Computed properties of NaCoF6 (R-3)

This crystal was modelled from NaIrF6 (R-3; itself a constructed crystal) by replacing Ir by Co.

Method
We optimised the atoms and lattice with plane-wave r2SCAN in our DFT code, keeping the symmetry. For comparison we relaxed it with PBEsol (our DFT code) and the machine-learned potential CHGNet 0.3.0.

Computing times, on virtual CPUs of a shared AMD EPYC server
Method | k-points | One run
r2SCAN (our DFT code) | 8×8×8 | 1.7 min on 1 CPU
PBEsol (our DFT code) | 8×8×8 | 54 s on 1 CPU
SCAN+rVV10 (VASP) | 8×8×8 | not given
r2SCAN+rVV10 (our DFT code) | 8×8×8 | 45 s on 1 CPU
HSE06 (VASP) | 4×4×4 | not given
CHGNet 0.3.0 | n/a | under 1 s on 1 CPU
One run is the wall time to compute the 8-atom cell from scratch, at fixed geometry with those k-points, plus any analysis of its bands, orbitals and charges, which differs between methods.

r2SCAN often misses the gap of magnetic compounds like this one. Bulk NaCoF6 was computed with parallel spins. At its relaxed geometry under PBEsol, the lower of two antiparallel starts ends within 15 meV per magnetic atom, so the true order is left open.

Structure
The crystal is trigonal (R-3). Its primitive cell in extended XYZ format, in Å:
8
Lattice="-1.4418 -4.6953 -2.4973 2.8836 -4.6953 0 -1.4418 -4.6953 2.4973" pbc="T T T"
F 0.094 -6.033 1.423
F -0.094 -8.053 -1.423
F 1.185 -6.033 -0.793
F -1.185 -8.053 0.793
F -1.279 -6.033 -0.63
F 1.279 -8.053 0.63
Na 0 0 0
Co 0 -7.043 0

Properties
Formation energy (eV/atom): r2SCAN gives −1.996, PBEsol gives −1.814
Spin moment per atom (μB): r2SCAN gives 0.25, PBEsol gives 0.25
Volume per atom (Å³): r2SCAN gives 12.68, PBEsol gives 13.38, CHGNet 0.3.0 gives 13.98
Bulk modulus (GPa): PBEsol gives 10

It has no band gap in r2SCAN. In VASP, PBEsol gives a volume per atom of 12.87 Å³ (while in our DFT code it gives 13.38 Å³). The hybrid HSE06 in our DFT code has no result, as its electronic state failed the program's own checks. PBEsol+DMFT in the program w2dynamics has no result, as its self-consistent loop didn't settle.

Stability
At 0 K, r2SCAN finds no imaginary vibration at the zone centre, though CHGNet 0.3.0 finds it unstable against strain.